Relaxed surfaces of Zr4O5N2 (I4cm)

Miller indices refer to the conventional cell with roughly a = 10.3 Å, c = 10.2 Å. A slab's termination, or an adsorbate's site, needn't be the most stable one. Unless it was free, the lattice is the bulk crystal's, which may come from another functional.

A (111) slab (32 N, 80 O and 64 Zr atoms), relaxed in r2SCAN with the first 82 atoms held:
176
Lattice="14.354 0 0 7.0916 12.4798 0 0 0 25.8054" pbc="T T F"
O 7.358 4.003 10.594
O 17.838 10.659 10.594
O 2.065 0.923 10.705
N 12.462 1.23 10.738
N 10.857 3.987 10.738
O 12.545 7.579 10.705
N 10.995 10.575 10.705
O 14.043 3.996 10.931
O 3.709 4.383 10.868
O 16.366 7.299 10.868
O 5.094 7.141 11.001
Zr 7.253 1.932 11.173
Zr 14.513 1.885 11.24
Zr 12.441 5.447 11.24
Zr 15.986 11.591 11.173
Zr 15.933 5.095 11.266
Zr 3.712 2.16 11.376
Zr 14.435 8.4 11.376
Zr 9.061 4.921 11.513
Zr 5.695 5.106 11.522
Zr 17.976 8.668 11.522
Zr 19.478 11.687 11.513
Zr 10.644 2.017 11.579
Zr 7.013 8.257 11.579
Zr 10.882 8.621 11.589
Zr 9.241 11.442 11.589
Zr 12.607 11.513 11.76
O 1.823 3.07 11.921
O 14.292 6.308 11.921
N 7.45 6.232 12.038
O 10.649 6.469 12.048
N 8.831 9.315 12.036
N 19.821 9.638 12.038
O 7.255 12.302 12.048
O 5.643 3.011 12.24
O 16.129 9.658 12.24
O 3.812 0.209 12.313
O 12.788 9.451 12.313
N 7.311 0.078 12.377
O 8.725 2.939 12.434
O 17.589 12.374 12.434
O 14.28 2.182 13.42
O 12.583 5.098 13.42
N 16.276 5.295 13.371
O 3.57 2.356 13.529
O 14.535 8.179 13.529
N 11.081 2.272 13.641
O 9.242 5.099 13.64
O 19.722 11.756 13.64
N 5.285 5.406 13.674
N 18.034 8.164 13.674
O 10.886 8.56 13.804
O 9.189 11.475 13.804
O 6.866 8.172 13.867
O 12.271 11.317 13.937
Zr 16.072 3.288 14.109
Zr 14.43 6.109 14.109
Zr 7.336 6.062 14.176
Zr 8.756 9.272 14.201
Zr 19.618 9.624 14.176
Zr 0.166 0.097 14.312
Zr 10.889 6.337 14.312
Zr 5.21 3.383 14.449
Zr 16.238 9.098 14.449
Zr 10.968 0.318 14.525
Zr 3.707 0.365 14.457
Zr 9.326 3.139 14.525
Zr 17.821 6.194 14.515
Zr 12.872 9.283 14.457
Zr 14.19 12.434 14.515
Zr 12.692 3.21 14.696
O 9 7.247 14.857
O 7.115 10.484 14.857
N 8.916 1.012 14.971
N 5.553 1.335 14.974
O 7.34 3.999 14.984
N 14.627 10.408 14.974
O 17.826 10.646 14.984
O 12.873 1.148 15.249
O 1.86 1.355 15.176
O 10.989 4.385 15.249
O 12.82 7.188 15.176
N 8.911 9.362 7.491
O 7.218 6.216 7.614
O 10.695 6.384 7.629
O 19.693 9.445 7.614
O 7.204 12.385 7.629
O 5.369 3.301 7.698
O 16.245 9.277 7.698
O 10.917 0.15 7.922
O 9.155 3.177 7.922
N 3.736 6.351 7.869
O 14.065 12.361 7.854
N 12.445 9.502 7.963
N 10.779 12.366 7.963
O 12.241 2.947 8.078
Zr 8.806 7.439 8.253
Zr 7.188 10.221 8.253
Zr 8.783 0.935 8.397
Zr 5.225 1.262 8.38
Zr 14.401 10.16 8.38
Zr 7.359 4.277 8.51
Zr 10.568 10.326 8.534
Zr 18.077 10.525 8.51
Zr 1.849 0.633 8.646
Zr 12.82 0.946 8.587
Zr 10.787 4.439 8.587
Zr 12.187 7.535 8.646
Zr 3.842 4.457 8.693
Zr 5.422 7.332 8.713
Zr 16.496 7.378 8.693
Zr 14.117 4.039 8.832
O 7.14 2.106 9.048
O 16.082 11.407 9.048
N 14.628 2.057 9.133
N 15.914 5.085 9.061
N 12.647 5.462 9.133
O 3.453 2.337 9.163
O 14.461 8.087 9.163
O 5.641 5.281 9.378
O 9.003 5.464 9.41
O 18.101 8.535 9.378
O 19.921 11.368 9.41
O 10.385 8.181 9.527
N 7.209 8.372 9.461
O 8.612 11.227 9.527
N 9.105 1.122 10.413
O 5.392 0.931 10.461
O 14.197 10.468 10.461
N 14.491 4.256 15.331
O 3.312 4.075 15.362
O 15.903 7.106 15.362
O 7.033 6.328 16.333
O 5.345 9.228 16.333
N 9.122 9.485 16.289
O 10.763 6.536 16.444
O 7.369 12.369 16.444
O 5.44 3.463 16.525
N 3.913 6.453 16.525
O 16.421 9.259 16.525
N 12.511 9.646 16.561
N 10.937 12.351 16.561
O 10.886 0.378 16.719
O 9.338 3.038 16.719
O 14.054 12.355 16.814
O 12.325 2.996 16.862
Zr 5.357 1.38 17.036
Zr 14.57 10.215 17.036
Zr 8.828 0.961 17.059
Zr 8.848 7.441 17.112
Zr 7.21 10.257 17.112
Zr 7.297 4.267 17.211
Zr 18.038 10.476 17.211
Zr 1.997 0.859 17.346
Zr 13.068 0.976 17.289
Zr 10.936 4.639 17.289
Zr 12.457 7.552 17.346
Zr 3.742 4.494 17.42
Zr 16.479 7.273 17.42
Zr 10.553 10.318 17.379
Zr 14.351 4.174 17.475
Zr 5.498 7.376 17.618
O 3.541 2.282 17.825
O 14.457 8.191 17.825
O 7.208 2.231 17.88
N 16.172 5.234 17.906
O 8.972 5.357 17.925
O 16.224 11.405 17.88
O 19.813 11.394 17.925
N 14.67 2.109 17.962
N 12.712 5.473 17.962
N 7.295 8.422 18.07
O 10.741 8.377 18.233
O 8.958 11.44 18.233
O 5.584 5.311 18.303
O 18.099 8.471 18.303

A (110) slab (16 N, 40 O and 32 Zr atoms), relaxed in r2SCAN:
88
Lattice="8.8074 0 0 -3.0285 8.2703 0 0 0 29.4391" pbc="T T F"
O 5.107 3.995 7.392
O 6.585 0.402 7.531
O 2.458 5.947 7.642
O 3.326 1.977 7.653
Zr 5.369 1.872 7.884
Zr 3.106 4.14 7.931
Zr 3.193 7.286 8.97
N -0.776 5.015 9.126
Zr 5.997 4.964 9.092
O 5.241 6.913 9.067
O 1.751 3.27 9.177
O 4.648 0.465 9.285
Zr 2.572 1.138 9.526
N 6.35 2.757 9.491
Zr -0.338 3.025 9.472
O 0.482 1.082 9.644
O 3.863 4.688 9.689
Zr 5.793 7.757 10.97
N 3.707 8.186 10.991
Zr 5.531 1.626 11.147
N 3.413 2.132 11.067
O 6.21 5.592 11.095
Zr -0.32 5.834 11.083
N -0.828 7.894 11.107
Zr 2.44 4.087 11.216
N 1.758 6.046 11.151
O 0.23 3.586 11.25
Zr 2.972 6.976 12.623
N 6.388 2.839 12.684
O 4.713 0.477 12.829
Zr 2.576 1.038 12.754
O 3.689 4.87 12.803
O 0.405 1.021 12.854
O 5.173 6.975 12.917
O 1.869 3.116 13.033
N -0.806 5.156 13.097
Zr 5.883 4.968 13.154
Zr -0.268 3.073 13.294
Zr 5.624 1.774 14.424
O 1.889 6.125 14.438
O 3.542 8.117 14.408
O 3.488 1.982 14.485
O -0.831 8.031 14.485
Zr 5.683 8.142 14.666
Zr 2.794 4.007 14.774
O 7.807 1.99 15.002
O 5.087 3.896 14.955
O 0.652 3.982 15.031
Zr -0.294 5.909 15.015
O 6.377 6.117 14.954
Zr 2.621 7.208 16.145
Zr 2.994 0.833 16.285
N 5.112 1.02 16.342
O 4.758 7.252 16.406
O 2.284 2.84 16.522
O 0.8 0.735 16.636
O -1.204 4.612 16.61
O 3.295 5.156 16.586
Zr 5.466 5.173 16.685
Zr 0.083 2.841 16.816
N 0.47 6.974 16.755
O 3.12 7.721 18.189
Zr 5.329 8.222 18.223
O 3.321 1.457 18.345
N 7.676 1.911 18.288
N 5.089 3.759 18.332
Zr -0.387 5.761 18.292
Zr 5.598 1.699 18.357
N 0.817 4.051 18.448
N 6.303 6.267 18.372
Zr 2.903 3.622 18.469
O 0.974 0.553 19.75
O 3.372 5.217 19.795
Zr 5.462 5.273 19.913
N 0.432 6.892 19.948
Zr 2.552 7.16 19.967
O -1.27 4.6 20.154
Zr 3.108 0.829 20.347
N 5.142 0.88 20.313
O 4.641 7.405 20.262
O 2.351 2.778 20.372
Zr 0.304 3.151 20.469
Zr 0.217 0.005 21.508
Zr -0.549 6.007 21.555
O -0.431 1.812 21.797
O 6.215 6.112 21.786
O 0.667 4.537 21.909
O -0.811 8.13 22.047

A (101) slab (16 N, 40 O and 32 Zr atoms), relaxed in r2SCAN with the first 35 atoms held:
88
Lattice="8.8074 0 0 -2.8894 8.3199 0 0 0 28.1039" pbc="T T F"
N 0.888 4.249 11.272
Zr -0.306 6.11 11.306
O 6.314 6.322 11.421
O 7.79 2.188 11.476
Zr 3.023 4.114 11.507
O 5.309 4.017 11.676
Zr 2.935 0.973 12.846
O 0.791 1.153 12.908
O 0.752 7.194 12.919
N 3.475 5.503 13.047
Zr 0.248 3.22 13.069
O 5.088 7.612 13.147
O -1.017 5.115 13.153
N 5.085 1.263 13.274
Zr 5.611 5.478 13.272
O 2.42 3.014 13.427
Zr 2.958 7.557 13.371
N 7.98 2.299 14.676
Zr 0.044 0.341 14.812
O 2.258 0.267 14.83
O 0.791 4.404 14.769
Zr -0.136 6.361 14.847
N 5.085 4.032 14.86
Zr 2.935 4.549 14.894
O 2.017 6.546 15.009
Zr 5.913 2.059 15.095
O 6.407 6.508 15.064
O 3.865 8.252 15.264
Zr 0.044 3.173 16.434
O 2.258 3.194 16.507
O -0.83 5.139 16.496
N 4.749 1.177 16.635
Zr 5.847 4.974 16.657
O 3.641 5.548 16.741
O 0.396 7.281 16.735
O 6.723 0.275 7.483
N 2.303 6.271 7.459
O 7.929 2.398 7.733
O 5.236 4.325 7.707
N -0.933 7.947 7.773
Zr -0.001 0.454 7.918
Zr 5.791 2.241 7.885
O 3.554 2.281 7.897
Zr 3.081 4.402 7.925
Zr 0.29 6.177 8.04
O 1.097 4.065 8.272
Zr 3.108 7.343 9.031
Zr 2.93 0.807 9.319
O 5.116 0.946 9.34
O 5.291 7.391 9.302
N -1.013 5.3 9.469
O 0.761 1.386 9.565
O 6.351 3.088 9.615
Zr -0.264 3.319 9.605
N 3.544 5.221 9.744
O 0.999 7.11 9.708
Zr 5.702 5.105 9.764
N 3.469 2.077 11.074
O -0.862 8.181 11.151
O 3.527 8.159 11.248
Zr 8.654 0.109 11.309
Zr 5.612 1.878 11.272
Zr 2.553 7.505 16.808
Zr 2.63 1.037 16.899
N 0.461 1.062 16.854
O 6.753 2.981 17.032
N 6.356 6.331 18.252
N 6.653 0.146 18.439
O 0.574 4.076 18.402
O 4.933 4.097 18.38
Zr -0.324 6.164 18.433
Zr 5.505 2.02 18.592
O 3.307 2.273 18.643
Zr 2.845 4.394 18.602
O 1.898 6.425 18.66
Zr -0.008 0.068 18.764
O -0.633 8.3 18.806
Zr 5.862 5.33 19.947
O 6.677 3.077 19.983
O 3.673 5.367 20.149
Zr 3.136 7.433 20.054
N 0.479 1.418 20.218
Zr -0.083 3.487 20.221
Zr 2.503 1.47 20.299
N -0.848 5.457 20.335
O 4.683 0.697 20.364
O 2.044 3.442 20.544
O 5.154 7.277 20.512

A (211) slab (24 N, 60 O and 48 Zr atoms), relaxed in r2SCAN with the first 48 atoms held:
132
Lattice="8.8074 0 0 -0.1391 14.3533 0 0 0 28.2567" pbc="T T F"
O 2.354 8.937 11.714
O 1.914 1.481 11.847
O 6.248 5.069 11.798
O 1.998 12.755 11.774
O 0.733 10.669 12.437
N 0.689 3.825 12.522
O 5.151 10.614 12.475
O 0.878 7.026 12.611
Zr 2.886 10.832 12.621
O 5.244 14.259 12.636
N 5.193 7.415 12.713
Zr 3.195 0.022 12.847
Zr 2.756 3.408 12.764
Zr 3.058 7.281 12.895
O 7.916 8.944 13.447
N 3.583 5.235 13.548
Zr 5.947 12.413 13.493
N 8.083 12.638 13.466
N 3.919 1.874 13.657
O 7.877 5.602 13.655
Zr 6.029 1.552 13.845
N 8.193 1.648 13.789
Zr 5.733 5.665 13.835
O 3.58 9.192 13.854
O 3.768 12.535 13.855
Zr 5.71 9.032 14.02
Zr 8.623 10.798 14.433
Zr 8.624 3.704 14.481
O 6.41 3.686 14.555
O 1.959 10.923 14.577
N 2.002 0.068 14.708
Zr -0.004 7.258 14.7
Zr 8.534 14.188 14.844
O 1.914 3.254 14.893
O 6.651 7.337 14.933
N 6.473 10.835 14.95
O 6.249 14.019 14.942
O 2.261 7.277 14.962
O 0.691 5.375 15.518
Zr 2.821 5.152 15.575
Zr 3.195 1.664 15.668
Zr 2.502 12.632 15.75
O 0.492 9.194 15.799
Zr 2.706 9.267 15.82
O 5.383 1.79 15.874
O 5.027 5.607 15.934
O 4.804 8.687 16.007
O 0.33 12.275 15.958
O 8.61 2.006 7.474
O 8.635 5.435 7.565
O 7.823 8.415 7.659
Zr 5.97 8.978 7.68
N 6.433 10.749 8.205
O 2.364 3.601 8.354
Zr 0.296 3.663 8.406
O 2.41 7.1 8.403
N 2.222 0.158 8.633
Zr 0.133 0.436 8.71
Zr 0.279 6.999 8.685
O 6.856 14.261 8.746
Zr 8.487 10.476 8.787
N 5.178 5.353 9.278
N 0.577 12.197 9.347
O 5.035 1.88 9.396
Zr 3.111 5.21 9.382
O 4.725 12.708 9.417
N 5.101 8.705 9.463
N 0.932 9.014 9.52
Zr 2.683 12.925 9.723
Zr 2.907 1.8 9.776
O 0.782 2.099 9.784
Zr 2.966 8.607 9.791
O 1.023 5.452 9.983
O 7.809 3.779 10.172
Zr 5.497 10.978 10.164
Zr 5.906 0.076 10.331
Zr 5.653 3.583 10.325
O 3.375 10.76 10.369
N 7.779 7.208 10.515
Zr 5.665 6.853 10.623
O 7.656 10.36 10.647
O 3.772 0.153 10.782
O 3.399 6.828 10.831
O 8.396 0.07 10.919
N 3.561 3.686 10.873
Zr 8.602 12.379 11.344
O 6.47 12.506 11.296
Zr 8.436 5.385 11.538
Zr 0.153 8.779 11.492
O 6.479 2.041 11.711
Zr 8.631 2.051 11.653
O 8.078 3.524 16.638
O 3.695 3.485 16.66
N 3.578 11.07 16.697
Zr 5.912 3.573 16.819
O 8.22 7.125 16.83
Zr 5.65 10.664 16.836
O 3.765 14.244 16.803
N 8.183 0.214 16.865
Zr 6.117 7.192 16.978
Zr 6.058 0.199 17.136
O 2.002 1.664 17.527
Zr 0.134 5.182 17.668
N 2.297 5.586 17.658
O 1.905 12.846 17.794
Zr 0.223 8.799 17.896
N 2.345 8.863 17.927
N 6.839 9.16 17.94
N 6.447 12.357 17.91
Zr 8.609 12.881 17.932
O 6.649 1.97 18.111
O 6.78 5.447 18.126
Zr 8.739 1.803 18.212
Zr 2.565 10.991 18.541
O 0.49 10.777 18.606
Zr 2.738 3.416 18.657
O 4.897 3.877 18.725
Zr 3.066 0.11 18.844
N 0.696 3.657 18.945
Zr 2.609 6.954 19.001
O 4.571 10.412 19.003
N 4.969 7.326 19.079
O 5.003 14.266 19.111
O 0.489 0.065 19.236
O 0.572 7.214 19.214
Zr 5.329 5.419 19.75
Zr 5.916 9.174 19.676
Zr 5.364 12.303 19.697
O 3.131 1.816 19.818
O 3.31 12.48 19.872
O 3.429 5.415 20.263
O 6.38 10.871 20.728
